Relaxed structures: Fm-3m CaF2(111) on R-3m Ba3P2O8(0001)

7 cells of CaF2(111) on 3 of Ba3P2O8(0001), with [2-31] along [10-10]; the film is strained by −4.9% and −4.9% in the plane and +5.5% along its normal. The learned potential PET-MAD placed the film on the substrate, for up to three pairs of terminations. DFT then relaxed up to 6 Å on each side of the interface, with the rest of the substrate held and the rest of the film rigid, and the same atoms of each slab alone.

The strained slab of Fm-3m CaF2(111) alone (42 Ca and 84 F atoms), relaxed in r2SCAN+rVV10:
126
Lattice="0 9.6562 0 -8.3626 -4.8281 0 0 0 32" pbc="T T F"
F -7.317 -1.073 6.857
F -3.733 -0.383 6.857
F -0.149 0.307 6.856
F -6.122 2.376 6.857
F -2.538 3.066 6.857
F -4.927 5.825 6.857
F -1.344 6.515 6.857
Ca -6.919 -3.142 7.753
Ca -5.724 0.307 7.753
Ca -2.14 0.997 7.753
Ca -8.113 3.066 7.753
Ca -4.529 3.756 7.753
Ca -0.945 4.445 7.753
Ca -3.335 7.204 7.754
F -5.326 -1.762 8.623
F -7.715 0.997 8.623
F -4.131 1.686 8.623
F -0.547 2.376 8.622
F -6.52 4.445 8.622
F -2.936 5.135 8.623
F -1.742 8.584 8.622
F -6.921 -3.139 10.175
F -5.726 0.31 10.175
F -2.142 0.999 10.175
F -8.115 3.068 10.175
F -4.531 3.758 10.175
F -0.947 4.448 10.175
F -3.336 7.207 10.175
Ca -5.328 -1.76 11.044
Ca -7.717 0.999 11.045
Ca -4.133 1.689 11.044
Ca -0.549 2.379 11.045
Ca -6.522 4.448 11.044
Ca -2.938 5.138 11.044
Ca -1.744 8.586 11.045
F -7.319 -1.07 11.91
F -3.735 -0.38 11.91
F -0.151 0.31 11.91
F -6.124 2.379 11.91
F -2.54 3.068 11.91
F -4.929 5.828 11.91
F -1.346 6.517 11.91
F -5.33 -1.757 13.479
F -7.719 1.001 13.479
F -4.135 1.691 13.479
F -0.551 2.381 13.479
F -6.524 4.45 13.479
F -2.94 5.14 13.479
F -1.746 8.588 13.479
Ca -7.321 -1.068 14.344
Ca -3.737 -0.379 14.344
Ca -0.153 0.311 14.344
Ca -6.126 2.38 14.344
Ca -2.542 3.07 14.344
Ca -4.931 5.829 14.344
Ca -1.347 6.519 14.344
F -6.923 -3.137 15.209
F -5.728 0.311 15.209
F -2.144 1.001 15.209
F -8.117 3.07 15.209
F -4.533 3.76 15.209
F -0.949 4.45 15.209
F -3.339 7.209 15.209
F -7.321 -1.068 16.785
F -3.737 -0.378 16.785
F -0.153 0.312 16.785
F -6.126 2.381 16.785
F -2.542 3.071 16.785
F -4.931 5.83 16.785
F -1.347 6.519 16.785
Ca -6.923 -3.138 17.65
Ca -5.728 0.311 17.65
Ca -2.144 1.001 17.65
Ca -8.117 3.07 17.65
Ca -4.533 3.76 17.65
Ca -0.949 4.449 17.65
Ca -3.339 7.208 17.65
F -5.33 -1.758 18.515
F -7.719 1.001 18.515
F -4.135 1.691 18.515
F -0.551 2.381 18.515
F -6.524 4.45 18.515
F -2.94 5.14 18.515
F -1.746 8.588 18.515
F -6.919 -3.136 20.091
F -5.725 0.313 20.091
F -2.141 1.002 20.091
F -8.114 3.072 20.091
F -4.53 3.761 20.091
F -0.946 4.451 20.091
F -3.336 7.21 20.091
Ca -5.326 -1.753 20.964
Ca -7.715 1.006 20.964
Ca -4.131 1.695 20.964
Ca -0.547 2.385 20.964
Ca -6.521 4.454 20.964
Ca -2.937 5.144 20.964
Ca -1.742 8.593 20.964
F -7.318 -1.066 21.826
F -3.735 -0.376 21.826
F -0.15 0.313 21.826
F -6.124 2.383 21.826
F -2.54 3.072 21.826
F -4.929 5.831 21.826
F -1.345 6.521 21.826
F -5.334 -1.761 23.381
F -7.723 0.998 23.381
F -4.139 1.688 23.381
F -0.555 2.378 23.381
F -6.529 4.447 23.381
F -2.945 5.137 23.381
F -1.75 8.585 23.381
Ca -7.322 -1.071 24.26
Ca -3.739 -0.381 24.26
Ca -0.154 0.309 24.26
Ca -6.128 2.378 24.26
Ca -2.544 3.067 24.26
Ca -4.933 5.826 24.26
Ca -1.349 6.516 24.26
F -6.929 -3.139 25.165
F -5.734 0.31 25.165
F -2.15 1 25.165
F -8.124 3.069 25.165
F -4.54 3.759 25.165
F -0.956 4.448 25.165
F -3.345 7.207 25.165
